Relaxed surfaces of Sc5Pd2Ga5 (Immm)

Miller indices refer to the conventional cell with roughly a = 4.3 Å, b = 8.6 Å, c = 11.5 Å. A slab's termination, or an adsorbate's site, needn't be the most stable one. Unless it was free, the lattice is the bulk crystal's, which may come from another functional.

A (011) slab (20 Ga, 8 Pd and 20 Sc atoms), relaxed in PBEsol:
48
Lattice="4.2921 0 0 0 14.4389 0 0 0 28.7747" pbc="T T F"
Sc 0 0.309 7.587
Ga 2.146 13.219 8.547
Sc 0 11.484 8.703
Ga 0 6.042 8.764
Pd 2.146 1.291 8.919
Sc 2.146 4.228 8.865
Pd 0 8.511 9.047
Ga 2.146 9.782 9.168
Ga 0 2.523 9.337
Sc 2.146 7.052 10.338
Sc 0 14.115 10.509
Ga 2.146 11.899 10.87
Ga 0 4.629 10.957
Sc 0 9.616 11.337
Sc 2.146 2.277 11.411
Ga 0 6.801 12.437
Ga 2.146 13.956 12.537
Ga 2.146 10.476 13.045
Pd 0 0.682 13.108
Ga 0 3.243 13.104
Pd 2.146 7.895 13.071
Sc 2.146 5.06 13.185
Sc 0 12.279 13.271
Sc 2.146 2.007 14.425
Sc 0 9.209 14.35
Sc 2.146 13.376 15.504
Sc 0 6.156 15.59
Ga 0 0.74 15.73
Pd 0 3.321 15.704
Ga 2.146 7.973 15.671
Pd 2.146 10.534 15.667
Ga 0 11.699 16.238
Ga 2.146 4.415 16.338
Sc 2.146 1.6 17.437
Sc 0 8.94 17.364
Ga 2.146 6.588 17.818
Ga 0 13.756 17.905
Sc 2.146 11.54 18.266
Sc 0 4.164 18.437
Ga 2.146 8.693 19.438
Ga 0 1.434 19.607
Pd 2.146 2.705 19.728
Sc 0 6.988 19.91
Pd 0 9.925 19.856
Ga 2.146 5.174 20.011
Sc 2.146 14.171 20.072
Ga 0 12.436 20.227
Sc 2.146 10.908 21.188

A (011) slab (10 Ga, 4 Pd and 10 Sc atoms), relaxed in PBEsol with the first 10 atoms held:
24
Lattice="4.2921 0 0 2.1461 7.2195 0 0 0 27.672" pbc="T T F"
Sc 2.146 2.255 11.253
Ga 4.292 6.722 12.509
Ga 4.292 3.087 12.941
Pd 4.292 0.533 13.285
Sc 2.146 4.939 13.273
Sc 2.146 1.998 14.387
Pd 4.292 3.464 15.49
Sc 4.292 6.277 15.502
Ga 4.292 0.91 15.834
Ga 2.146 4.494 16.266
Sc 4.292 0.206 7.553
Ga 4.292 5.942 8.555
Sc 2.146 4.192 8.711
Pd 2.146 1.245 8.815
Ga 4.292 2.464 9.264
Sc 2.146 6.856 10.52
Ga 4.292 4.622 10.865
Sc 2.146 1.732 17.451
Ga 2.146 6.612 17.85
Sc 4.292 4.275 18.351
Ga 4.292 1.51 19.596
Pd 2.146 2.794 19.738
Sc 4.292 7.016 20.02
Ga 2.146 5.253 20.06

A (012) slab (25 Ga, 10 Pd and 25 Sc atoms), relaxed in PBEsol with the first 18 atoms held:
60
Lattice="4.2921 0 0 0 20.8481 0 0 0 26.5125" pbc="T T F"
Sc 2.146 19.139 11.322
Pd 0 12.177 11.729
Ga 2.146 4.876 11.856
Ga 0 14.7 12.255
Pd 2.146 7.399 12.381
Sc 0 0.437 12.788
Ga 0 18.272 13.057
Sc 2.146 16.336 13.184
Ga 2.146 2.768 13.256
Sc 2.146 10.048 13.329
Sc 2.146 13.192 13.256
Ga 0 8.113 13.456
Sc 0 5.099 13.724
Pd 2.146 18.985 14.131
Ga 0 11.684 14.258
Ga 2.146 0.66 14.657
Pd 0 14.207 14.784
Sc 2.146 7.245 15.191
Ga 0 1.577 7.659
Pd 2.146 13.995 8.029
Sc 0 8.044 8.156
Ga 0 4.668 8.432
Ga 2.146 10.12 8.413
Ga 0 15.199 8.449
Sc 2.146 20.546 8.417
Sc 2.146 2.888 8.64
Sc 2.146 17.06 8.721
Sc 0 12.187 8.808
Ga 0 18.845 9.159
Pd 2.146 5.529 9.337
Ga 2.146 8.046 9.903
Pd 0 0.414 10.03
Sc 2.146 14.39 10.475
Ga 2.146 11.43 10.658
Ga 0 16.795 10.814
Sc 0 6.424 10.851
Sc 0 9.568 10.915
Ga 2.146 1.271 11.037
Sc 0 3.188 11.064
Sc 0 2.348 15.448
Ga 2.146 4.266 15.475
Sc 0 16.817 15.597
Ga 0 9.589 15.699
Sc 0 19.96 15.662
Ga 2.146 14.954 15.855
Sc 2.146 11.994 16.037
Pd 0 5.122 16.482
Ga 2.146 18.338 16.61
Pd 2.146 0.007 17.175
Ga 0 7.539 17.353
Sc 0 14.197 17.704
Sc 2.146 9.324 17.791
Sc 2.146 2.648 17.872
Ga 0 0.868 18.08
Sc 2.146 5.838 18.095
Ga 0 11.185 18.064
Ga 2.146 16.264 18.1
Sc 0 18.34 18.356
Pd 2.146 12.389 18.484
Ga 0 3.959 18.854

A (010) slab (15 Ga, 6 Pd and 15 Sc atoms), relaxed in PBEsol:
36
Lattice="4.2921 0 0 0 11.5367 0 0 0 28.6452" pbc="T T F"
Ga 0 5.768 7.449
Sc 2.146 4.266 8.422
Sc 2.146 7.271 8.422
Ga 0 3.047 9.71
Ga 0 8.49 9.71
Sc 0 0 9.935
Ga 0 5.768 10.024
Pd 2.146 1.93 10.275
Pd 2.146 9.607 10.275
Sc 2.146 4.127 11.653
Sc 2.146 7.41 11.653
Ga 2.146 0 11.792
Ga 0 5.768 12.536
Sc 0 1.666 12.634
Sc 0 9.871 12.634
Ga 2.146 0 14.323
Ga 2.146 2.666 14.323
Pd 0 3.933 14.323
Sc 2.146 5.768 14.323
Pd 0 7.604 14.323
Ga 2.146 8.871 14.323
Sc 0 1.666 16.011
Sc 0 9.871 16.011
Ga 0 5.768 16.11
Ga 2.146 0 16.853
Sc 2.146 4.127 16.992
Sc 2.146 7.41 16.992
Pd 2.146 1.93 18.371
Pd 2.146 9.607 18.371
Ga 0 5.768 18.621
Sc 0 0 18.71
Ga 0 3.047 18.936
Ga 0 8.49 18.936
Sc 2.146 4.266 20.223
Sc 2.146 7.271 20.223
Ga 0 5.768 21.196

A (031) slab (40 Ga, 16 Pd and 40 Sc atoms), relaxed in PBEsol:
96
Lattice="4.2921 0 0 0 35.6825 0 0 0 26.1288" pbc="T T F"
Ga 2.146 34.689 7.678
Ga 2.146 11.263 7.846
Ga 0 29.136 7.788
Ga 2.146 1.626 8.113
Ga 0 19.412 8.087
Sc 2.146 27.152 8.37
Sc 0 9.199 8.451
Pd 2.146 20.445 8.633
Sc 0 32.7 8.617
Sc 2.146 14.429 8.675
Sc 0 22.44 8.712
Pd 0 2.68 8.813
Sc 2.146 4.569 8.856
Sc 2.146 30.158 9.089
Sc 0 12.118 9.211
Ga 0 25.497 9.273
Pd 2.146 24.218 9.444
Sc 0 0.148 9.505
Pd 0 6.334 9.519
Ga 2.146 7.585 9.457
Ga 0 16.021 9.528
Sc 2.146 17.944 9.452
Ga 2.146 33.917 10.015
Ga 0 28.049 10.193
Ga 2.146 10.122 10.283
Ga 2.146 21.99 10.52
Ga 0 4.189 10.731
Ga 0 30.636 10.832
Ga 2.146 12.691 10.965
Sc 0 20.164 11.029
Sc 2.146 2.363 11.204
Pd 0 13.954 11.295
Sc 2.146 25.987 11.352
Pd 2.146 31.768 11.401
Sc 0 8.133 11.454
Sc 2.146 15.72 11.542
Sc 0 23.434 11.705
Pd 0 17.479 11.767
Sc 0 33.597 11.756
Sc 2.146 5.635 11.908
Pd 2.146 35.373 12.152
Sc 2.146 29.163 12.271
Sc 0 11.287 12.351
Ga 2.146 18.651 12.406
Ga 0 0.906 12.519
Ga 0 27.302 12.616
Ga 2.146 9.388 12.757
Ga 2.146 21.294 12.964
Ga 0 3.512 13.164
Ga 0 15.418 13.372
Ga 2.146 33.186 13.513
Ga 2.146 23.9 13.609
Ga 0 6.155 13.723
Sc 2.146 13.519 13.778
Sc 0 31.325 13.858
Pd 0 25.116 13.976
Sc 0 19.171 14.221
Sc 2.146 1.371 14.424
Pd 2.146 7.327 14.362
Sc 2.146 26.891 14.373
Sc 0 9.085 14.587
Sc 2.146 16.673 14.675
Pd 0 28.72 14.728
Pd 2.146 10.852 14.834
Sc 0 34.501 14.777
Sc 0 22.442 14.925
Sc 2.146 4.642 15.099
Ga 0 12.115 15.164
Ga 2.146 29.853 15.297
Ga 2.146 20.617 15.398
Ga 0 2.816 15.608
Ga 0 14.684 15.846
Ga 2.146 32.44 15.935
Ga 0 26.571 16.114
Ga 2.146 8.784 16.6
Pd 2.146 18.471 16.61
Sc 2.146 24.657 16.623
Pd 0 0.587 16.685
Sc 0 6.862 16.677
Ga 0 17.22 16.671
Sc 2.146 12.687 16.917
Ga 2.146 34.992 16.856
Sc 0 30.33 17.039
Sc 0 20.237 17.272
Pd 2.146 22.126 17.316
Sc 2.146 2.366 17.416
Pd 0 4.361 17.496
Sc 0 10.377 17.454
Sc 2.146 27.789 17.511
Sc 2.146 15.607 17.678
Sc 0 33.336 17.759
Ga 2.146 5.394 18.042
Ga 0 23.18 18.016
Ga 0 13.542 18.283
Ga 2.146 31.352 18.341
Ga 0 25.8 18.451

A (114) slab (25 Ga, 10 Pd and 25 Sc atoms), relaxed in PBEsol:
60
Lattice="9.6732 0 0 -1.04 9.6295 0 0 0 25.4768" pbc="T T F"
Ga 8.19 4.046 7.319
Sc 1.234 4.685 7.759
Ga 3.523 9.21 7.903
Sc 6.052 2.217 7.97
Pd 1.523 7.734 8.013
Sc 8.538 6.608 8.134
Ga 3.901 4.079 8.188
Ga 9.077 1.895 8.259
Sc 2.56 1.698 8.435
Pd 6.204 5.055 8.52
Ga -0.455 9.308 8.555
Sc 6.38 8.926 8.925
Sc 3.852 6.621 9.66
Ga 0.973 6.221 10.005
Pd 5.302 0.521 10.132
Sc 8.704 4.259 10.201
Ga 7.495 1.691 10.347
Ga 2.311 4.095 10.442
Sc 1.728 8.866 10.381
Ga 6.627 6.531 10.493
Sc 5.441 3.883 10.747
Pd 8.775 7.844 10.668
Sc 0.58 1.358 11.06
Ga 3.371 1.907 11.103
Ga 4.01 8.414 11.969
Sc 6.785 8.934 12.143
Pd 8.158 2.77 12.489
Ga 0.704 3.92 12.543
Sc 1.982 6.524 12.601
Sc 5.65 1.479 12.738
Ga 5.13 6.293 12.738
Sc 8.279 6.063 12.875
Ga -0.117 8.666 12.934
Pd 3.143 0.187 12.988
Sc 3.475 3.653 13.334
Ga 6.25 4.172 13.508
Ga 7.93 1.05 14.374
Sc 1.048 1.599 14.417
Sc 4.82 8.703 14.729
Pd 1.485 4.743 14.808
Ga 3.633 6.056 14.984
Ga 7.949 8.492 15.034
Ga 3.806 1.266 15.13
Sc 8.533 3.721 15.096
Pd 5.999 2.436 15.345
Sc 1.557 8.328 15.275
Ga -0.385 6.366 15.472
Sc 6.409 5.966 15.817
Sc 3.881 3.661 16.552
Ga 1.042 3.279 16.922
Sc 8.74 1.259 17.042
Pd 4.056 7.531 16.957
Ga 2.224 1.062 17.217
Sc 1.723 5.979 17.343
Ga 6.36 8.507 17.289
Sc 5.249 0.74 17.507
Pd 8.737 4.853 17.464
Ga 6.738 3.377 17.573
Sc -0.646 7.902 17.718
Ga 2.071 8.541 18.158

A (103) slab (40 Ga, 16 Pd and 40 Sc atoms), relaxed in PBEsol:
96
Lattice="9.6732 0 0 -1.8798 15.5181 0 0 0 26.3565" pbc="T T F"
Sc 9.668 0 7.573
Pd 0.731 14.228 7.748
Pd 6.474 6.448 7.813
Ga 8.638 5.404 7.992
Ga 2.893 13.108 7.972
Ga -1.316 13.113 8.69
Ga 2.216 0.997 8.768
Sc 1.733 5.952 8.789
Ga 6.181 8.671 8.844
Sc 4.091 10.535 8.803
Sc 0.19 2.969 8.926
Ga 4.484 5.416 8.899
Sc 5.567 13.59 8.95
Sc 5.01 0.457 9.052
Ga 3.471 3.15 9.068
Sc 6.519 3.435 9.113
Ga 7.282 10.88 9.09
Sc 0.817 11.219 9.208
Sc -0.693 8.183 9.253
Ga 7.761 0.961 9.453
Ga 1.979 8.724 9.521
Pd 4.199 7.644 10.095
Pd -1.609 15.326 10.198
Sc 6.745 6.334 10.331
Sc 0.93 14.101 10.287
Pd 3.379 12.665 10.443
Pd -0.319 5.2 10.458
Ga 1.847 3.991 10.921
Ga 5.625 11.684 10.949
Sc -1.308 12.288 11.508
Sc 3.06 1.401 11.563
Sc 6.883 9.229 11.633
Ga 3.266 14.958 11.638
Ga 6.227 1.729 11.698
Ga 7.438 3.956 11.678
Sc 4.615 4.453 11.676
Sc 2.053 6.843 11.824
Ga 0.484 9.468 11.758
Sc 3.496 9.783 11.841
Ga -0.773 7.297 11.926
Ga 1.428 11.796 11.914
Sc -0.233 1.977 11.97
Sc 6.056 14.579 11.991
Ga 4.841 7.284 12.555
Ga -0.877 15.029 12.61
Pd 6.992 6.066 13.064
Pd 1.366 14.045 13.066
Sc -0.056 4.884 13.184
Sc 3.826 12.654 13.173
Pd 2.405 3.493 13.291
Pd 6.452 11.472 13.293
Ga 4.647 2.51 13.746
Ga -1.071 10.254 13.801
Sc 5.883 0.043 14.386
Sc 7.388 2.96 14.366
Ga 2.343 5.742 14.443
Ga 4.543 10.242 14.43
Sc 0.274 7.756 14.516
Sc 1.718 10.696 14.532
Ga 3.286 8.07 14.598
Ga 9.096 0.291 14.658
Ga 0.505 2.58 14.719
Sc 6.561 8.31 14.723
Sc -0.844 13.086 14.681
Ga 6.005 13.583 14.678
Sc 2.59 0.619 14.794
Sc 5.079 5.251 14.848
Ga 7.819 5.854 15.408
Ga 1.924 13.547 15.435
Pd 0.391 4.873 15.913
Pd 4.089 12.338 15.899
Sc 6.698 11.204 16.025
Sc 2.84 3.438 16.07
Pd 5.38 2.212 16.158
Pd -0.429 9.894 16.262
Ga 1.791 8.815 16.836
Ga 7.562 1.059 16.904
Sc 2.953 6.319 17.148
Sc 4.463 9.356 17.104
Sc 6.925 14.103 17.244
Sc 0.64 1.564 17.305
Ga 6.161 6.659 17.266
Ga 0.3 14.389 17.288
Sc 7.876 3.948 17.406
Sc 3.581 14.57 17.431
Ga 7.263 8.868 17.512
Ga -0.713 12.123 17.458
Ga 3.434 1.023 17.589
Sc -0.321 7.003 17.554
Sc 2.037 11.587 17.568
Ga 5.086 4.425 17.666
Ga 0.877 4.43 18.385
Ga 4.806 12.134 18.365
Pd 6.97 11.09 18.543
Pd 3.039 3.31 18.609
Sc 5.656 2.021 18.784

A (013) slab (30 Ga, 12 Pd and 30 Sc atoms), relaxed in PBEsol with the first 30 atoms held:
72
Lattice="4.2921 0 0 0 28.4882 0 0 0 25.6109" pbc="T T F"
Ga 0 2.336 11.047
Pd 0 7.048 10.966
Ga 2.146 16.58 11.047
Pd 2.146 21.292 10.966
Pd 2.146 11.868 11.129
Pd 0 26.112 11.129
Sc 2.146 4.554 11.902
Sc 0 18.799 11.902
Ga 0 0.022 12.072
Ga 2.146 7.57 12.145
Ga 2.146 14.266 12.072
Ga 0 21.814 12.145
Sc 0 9.5 12.347
Sc 2.146 23.744 12.347
Sc 0 12.611 12.805
Sc 2.146 26.855 12.805
Sc 2.146 1.478 13.264
Sc 0 15.722 13.264
Ga 0 3.407 13.465
Ga 2.146 10.956 13.538
Ga 2.146 17.651 13.465
Ga 0 25.2 13.538
Sc 0 6.423 13.709
Sc 2.146 20.667 13.709
Pd 2.146 13.353 14.482
Pd 0 27.597 14.482
Pd 2.146 3.929 14.645
Ga 2.146 8.641 14.564
Pd 0 18.173 14.645
Ga 0 22.885 14.564
Ga 2.146 24.858 7.607
Pd 2.146 0.156 7.788
Pd 0 14.403 7.826
Sc 0 26.78 8.289
Sc 2.146 12.647 8.439
Ga 0 1.242 8.474
Ga 2.146 15.512 8.509
Ga 2.146 22.475 8.609
Ga 0 8.427 8.686
Sc 2.146 3 9.041
Sc 0 17.252 9.036
Sc 2.146 6.436 9.279
Sc 0 20.633 9.314
Ga 0 4.685 9.813
Ga 0 11.261 9.801
Ga 2.146 18.912 9.82
Sc 0 23.728 9.79
Sc 2.146 9.431 10.012
Ga 2.146 25.595 10.035
Sc 2.146 0.037 10.28
Sc 0 14.276 10.298
Sc 0 10.945 15.313
Sc 2.146 25.184 15.331
Sc 2.146 15.79 15.599
Ga 2.146 28.115 15.576
Sc 0 1.494 15.821
Ga 2.146 6.31 15.791
Ga 0 13.961 15.809
Ga 0 20.536 15.798
Sc 0 4.588 16.297
Sc 2.146 18.785 16.332
Sc 0 7.969 16.575
Sc 2.146 22.222 16.57
Ga 0 16.795 16.925
Ga 2.146 2.746 17.002
Ga 2.146 9.71 17.102
Ga 0 23.979 17.137
Sc 2.146 12.574 17.172
Sc 0 26.93 17.321
Pd 0 10.818 17.785
Pd 2.146 25.066 17.822
Ga 2.146 0.364 18.004
